Relaxed crystal structures

Cu2In2Te3S (C2), relaxed in r2SCAN+rVV10:
{"group": "C2", "cell": {"a": 13.473, "b": 6.014, "c": 6.04, "beta": 116.6}, "sites": [["Cu", "4c", 0.1131, 0, 0.8351], ["In", "4c", 0.1203, 0.4564, 0.3844], ["Te", "2a", 0, 0.759, 0], ["Te", "4c", 0.2492, 0.7257, 0.7884], ["S", "2b", 0, 0.2036, 0.5]]}

LiZn2InTe4 (I-42m), relaxed in r2SCAN+rVV10:
{"group": "I-42m", "cell": {"a": 6.212, "c": 12.489}, "sites": [["Li", "2a", 0, 0, 0], ["In", "2b", 0, 0, 0.5], ["Zn", "4d", 0, 0.5, 0.25], ["Te", "8i", 0.2426, 0.2426, 0.1314]]}

Cu2InAlTe4 (I-4), relaxed in r2SCAN+rVV10:
{"group": "I-4", "cell": {"a": 6.106, "c": 12.182}, "sites": [["Cu", "2a", 0, 0, 0], ["Cu", "2c", 0, 0.5, 0.25], ["In", "2b", 0, 0, 0.5], ["Al", "2d", 0, 0.5, 0.75], ["Te", "8g", 0.2286, 0.2372, 0.1303]]}
